Relaxed point defects in TiSi5O12 (C2)

Each is one defect in a periodic cell, named by the atoms that it adds and removes. Nearby atoms may have rearranged, and its site needn't be the most stable one. Unless it was free, the lattice is the bulk crystal's, which may come from another functional.

One interstitial H atom (HO48Si20Ti4, charge +1), loosely relaxed in r2SCAN:
73
Lattice="0 -9.8376 0 -8.8368 -4.9188 -0.0486 -0.0231 0 -11.0503" pbc="T T T"
Ti -4.427 -10.06 -11.07
Ti -0.026 -2.682 -11.047
H -7.617 -4.797 -10.665
O -7.553 -8.605 -10.384
O -7.594 -13.708 -10.307
O -3.107 -11.047 -10.34
O -3.109 -6.147 -10.336
O -5.074 -9.054 -9.713
O -0.626 -6.556 -9.709
O -5.054 -4.095 -9.723
O -0.617 -1.625 -9.695
Si -6.5 -8.543 -9.146
Si -2.062 -6.063 -9.097
Si -2.053 -1.144 -9.105
Si -6.431 -3.656 -9.046
O -6.482 -11.951 -8.647
O -1.898 -9.47 -8.554
O -6.359 -7.031 -8.584
O -1.911 -4.552 -8.563
O -7.03 -9.489 -7.943
O -2.533 -7.02 -7.891
O -6.948 -4.596 -7.862
O -2.558 -2.101 -7.904
Si -6.788 -10.973 -7.363
Si -2.319 -8.517 -7.309
Si -6.733 -6.112 -7.303
Si -2.335 -3.593 -7.321
O -3.713 -4.132 -6.675
O -8.115 -11.512 -6.639
O -3.691 -9.041 -6.649
O -8.098 -6.62 -6.629
O -5.514 -10.959 -6.366
O -5.505 -6.072 -6.259
O -1.113 -8.489 -6.231
O -1.139 -3.565 -6.234
Si -4.456 -9.999 -5.593
Si -4.422 -5.085 -5.571
Si -0.016 -7.547 -5.508
Si -0.046 -2.623 -5.504
O -3.303 -6.005 -4.86
O -7.749 -13.409 -4.847
O -3.368 -10.922 -4.833
O -7.811 -8.485 -4.796
O -5.238 -9.059 -4.532
O -5.173 -4.137 -4.497
O -0.79 -1.64 -4.459
O -0.747 -6.597 -4.424
Si -6.518 -13.434 -3.8
Si -2.148 -10.951 -3.773
Si -6.557 -8.526 -3.781
Si -2.108 -6.033 -3.776
O -6.281 -11.939 -3.226
O -1.901 -9.462 -3.181
O -6.307 -7.041 -3.177
O -1.869 -4.54 -3.208
O -6.911 -9.486 -2.524
O -2.552 -6.983 -2.535
O -6.904 -4.547 -2.541
O -2.535 -2.079 -2.53
Si -6.737 -10.997 -1.998
Si -2.414 -8.494 -1.997
Si -6.765 -6.057 -1.988
Si -2.36 -3.59 -1.996
O -8.165 -11.5 -1.383
O -3.807 -8.996 -1.361
O -3.773 -4.096 -1.383
O -8.179 -6.45 -1.294
O -5.683 -11.1 -0.769
O -1.315 -8.516 -0.77
O -1.278 -3.67 -0.786
O -5.713 -6.089 -0.74
Ti -0.039 -7.548 -0.03
Ti -4.365 -5.124 -0.034

One interstitial H atom (HO48Si20Ti4, charge -1), loosely relaxed in r2SCAN:
73
Lattice="0 -9.8376 0 -8.8368 -4.9188 -0.0486 -0.0231 0 -11.0503" pbc="T T T"
Ti -8.825 -12.5 -11.082
Ti -4.597 -10.013 -10.946
O -7.516 -8.421 -10.434
O -3.088 -6.106 -10.376
O -7.571 -13.548 -10.313
O -3.336 -11.075 -10.178
H -6.202 -10.151 -10.173
O -4.754 -8.607 -9.712
O -0.615 -6.538 -9.681
O -5.075 -4.174 -9.705
O -0.776 -1.647 -9.724
Si -6.335 -8.631 -9.281
Si -2.168 -10.996 -9.073
Si -2.055 -6.051 -9.131
Si -6.496 -3.693 -9.097
O -6.404 -7.114 -8.581
O -6.318 -12.061 -8.473
O -1.958 -9.487 -8.537
O -1.923 -4.546 -8.55
O -6.878 -9.53 -8.001
O -2.577 -6.997 -7.922
O -7.005 -4.659 -7.91
O -2.576 -2.104 -7.816
Si -6.756 -6.164 -7.362
Si -6.714 -10.985 -7.341
Si -2.358 -8.487 -7.34
Si -2.336 -3.612 -7.295
O -8.084 -11.452 -6.613
O -3.685 -9.007 -6.592
O -8.11 -6.627 -6.611
O -3.688 -4.18 -6.627
O -5.506 -10.927 -6.26
O -1.117 -8.438 -6.303
O -5.522 -6.1 -6.297
O -1.134 -3.592 -6.21
Si -4.454 -5.136 -5.57
Si -4.442 -9.962 -5.528
Si -0.023 -7.528 -5.548
Si -0.046 -2.631 -5.495
O -7.802 -13.462 -4.914
O -3.361 -10.894 -4.771
O -7.811 -8.499 -4.795
O -3.361 -6.054 -4.809
O -5.213 -9 -4.483
O -5.226 -4.169 -4.528
O -0.8 -1.647 -4.454
O -0.786 -6.622 -4.445
Si -6.579 -13.449 -3.853
Si -6.568 -8.514 -3.758
Si -2.138 -10.968 -3.712
Si -2.139 -6.093 -3.745
O -6.396 -11.925 -3.374
O -6.355 -7.011 -3.202
O -1.889 -4.599 -3.184
O -1.897 -9.501 -3.09
O -6.945 -4.532 -2.574
O -6.928 -9.499 -2.535
O -2.54 -7.044 -2.506
O -2.514 -2.15 -2.521
Si -6.696 -11.032 -2.046
Si -6.837 -6.039 -1.998
Si -2.363 -3.651 -1.955
Si -2.428 -8.541 -1.882
O -8.091 -11.51 -1.356
O -8.283 -6.475 -1.429
O -3.789 -4.144 -1.372
O -3.837 -8.998 -1.292
O -5.463 -11.189 -1.055
O -5.761 -6.127 -0.791
O -1.27 -3.719 -0.764
O -1.3 -8.553 -0.704
Ti -4.433 -5.17 -0.031
Ti -0.024 -2.619 -0.017

One interstitial H atom (HO48Si20Ti4, atomic moments summing to 0.9 μB), loosely relaxed in r2SCAN:
73
Lattice="0 -9.8376 0 -8.8368 -4.9188 -0.0486 -0.0231 0 -11.0503" pbc="T T T"
O -7.606 -8.486 -10.354
O -3.11 -11.063 -10.303
O -3.159 -6.106 -10.288
O -7.961 -13.865 -10.047
H -8.497 -4.882 -9.905
O -5.314 -4.16 -9.856
O -5.112 -9.055 -9.795
O -0.535 -1.339 -9.781
O -0.615 -6.457 -9.62
Si -6.5 -8.536 -9.164
Si -2.015 -10.873 -9.129
Si -2.051 -6.004 -9.092
Si -6.646 -3.743 -9.066
O -6.546 -12.025 -8.669
O -1.929 -9.353 -8.598
O -1.97 -4.46 -8.609
O -6.298 -7.057 -8.537
O -7.028 -9.52 -7.994
O -2.375 -2.007 -7.886
O -2.565 -6.919 -7.845
O -6.922 -4.632 -7.756
Si -6.782 -11.009 -7.419
Si -2.316 -8.427 -7.32
Si -2.282 -3.529 -7.333
Si -6.635 -6.14 -7.243
O -3.659 -9.02 -6.662
O -8.069 -11.49 -6.592
O -3.653 -4.03 -6.642
O -5.46 -10.978 -6.483
O -7.964 -6.688 -6.53
O -1.091 -8.442 -6.261
O -5.364 -6.071 -6.258
O -1.062 -3.603 -6.272
Si -4.428 -10.034 -5.664
Si -4.346 -5.024 -5.558
Si -8.831 -12.452 -5.54
Si -8.832 -7.609 -5.525
O -3.36 -10.999 -4.925
O -7.756 -13.424 -4.821
O -3.23 -5.904 -4.801
O -7.82 -8.586 -4.738
O -5.227 -9.108 -4.612
O -5.161 -4.088 -4.528
O -0.794 -1.708 -4.476
O -0.714 -6.585 -4.405
Si -6.502 -13.418 -3.795
Si -2.165 -10.996 -3.83
Si -6.499 -8.551 -3.805
Si -2.054 -6.042 -3.699
O -1.954 -9.49 -3.308
O -6.248 -7.021 -3.325
O -6.268 -11.922 -3.242
O -1.787 -4.573 -3.07
O -2.572 -2.106 -2.574
O -6.75 -9.442 -2.49
O -2.514 -7.053 -2.524
O -6.825 -4.567 -2.548
Si -6.71 -6.104 -2.075
Si -6.765 -10.988 -2.004
Si -2.309 -8.583 -2.005
Si -2.379 -3.579 -1.943
O -8.232 -11.365 -1.509
O -8.151 -6.588 -1.497
O -3.737 -9.073 -1.384
O -3.793 -4.116 -1.37
O -1.161 -8.741 -0.905
O -5.687 -11.142 -0.785
O -5.66 -6.247 -0.844
O -1.356 -3.525 -0.674
Ti -4.402 -10.1 -0.065
Ti -8.829 -7.473 -0.092
Ti -4.443 -5.173 -0.051
Ti -0.061 -7.466 -0.046
